Relaxed surfaces of Cd2GeSiAs4 (I-4)

Miller indices refer to the conventional cell with roughly a = 6.0 Å, c = 11.3 Å. A slab's termination, or an adsorbate's site, needn't be the most stable one. Unless it was free, the lattice is the bulk crystal's, which may come from another functional.

A (100) slab with H added as an adsorbate (As12Cd6Ge3HSi3), relaxed in RPBE with the first 14 atoms held:
25
Lattice="6.0824 0 0 0 11.391 0 0 0 23.4193" pbc="T T F"
As 4.194 3.34 5.93
As 2.138 1.779 6.15
Si 6.067 2.728 7.531
Ge 3.424 0.01 7.569
Cd 3.403 5.251 7.577
Cd 5.413 9.472 7.643
As 1.212 4.387 8.837
As 1.82 9.854 8.841
As 4.52 7.232 9.047
As 4.75 1.454 9.07
Cd 3.041 3.023 10.46
Ge 0 5.857 10.46
Si 3.041 8.494 10.46
Cd 0 11.052 10.46
As 1.378 7.432 11.82
As 1.493 1.432 11.88
As 4.762 4.382 12.027
As 4.377 9.666 12.075
Cd 2.55 5.456 13.21
Ge 3.066 0.017 13.3
Si 0.038 2.79 13.302
Cd 0.693 11.138 14.544
As 4.651 1.387 14.692
As 1.109 4.114 14.998
H 2.199 3.051 15.24

A (100) slab with H added as an adsorbate (As12Cd6Ge3HSi3, net moment 0.5 μB), relaxed in RPBE with the first 14 atoms held:
25
Lattice="6.0824 0 0 0 11.391 0 0 0 23.4193" pbc="T T F"
As 4.194 3.34 5.93
As 2.138 1.779 6.15
Si 6.067 2.728 7.531
Ge 3.424 0.01 7.569
Cd 3.403 5.251 7.577
Cd 5.413 9.472 7.643
As 1.212 4.387 8.837
As 1.82 9.854 8.841
As 4.52 7.232 9.047
As 4.75 1.454 9.07
Cd 3.041 3.023 10.46
Ge 0 5.857 10.46
Si 3.041 8.494 10.46
Cd 0 11.052 10.46
As 1.56 7.217 11.849
As 1.388 1.393 11.952
As 4.923 4.397 12.105
As 4.172 9.906 12.054
Cd 2.756 5.336 13.333
Cd 0.396 9.243 13.293
Si 0.183 2.828 13.422
Ge 2.464 11.178 13.536
As 3.896 1.868 14.405
As 1.933 3.473 15.039
H 4.31 1.601 15.869

A (100) slab with H added as an adsorbate (As12Cd6Ge3HSi3, net moment 0.2 μB), relaxed in RPBE with the first 14 atoms held:
25
Lattice="6.0824 0 0 0 11.391 0 0 0 23.4193" pbc="T T F"
As 4.194 3.34 5.93
As 2.138 1.779 6.15
Si 6.067 2.728 7.531
Ge 3.424 0.01 7.569
Cd 3.403 5.251 7.577
Cd 5.413 9.472 7.643
As 1.212 4.387 8.837
As 1.82 9.854 8.841
As 4.52 7.232 9.047
As 4.75 1.454 9.07
Cd 3.041 3.023 10.46
Ge 0 5.857 10.46
Si 3.041 8.494 10.46
Cd 0 11.052 10.46
As 1.38 1.436 11.947
As 1.576 7.191 11.892
As 4.82 4.431 12.04
As 4.182 9.904 12.06
Si 5.869 2.644 13.232
Cd 0.484 9.33 13.262
Cd 2.776 5.316 13.495
Ge 2.531 11.272 13.534
H 1.074 3.054 14.451
As 4.169 1.671 14.747
As 2.522 3.417 15.356
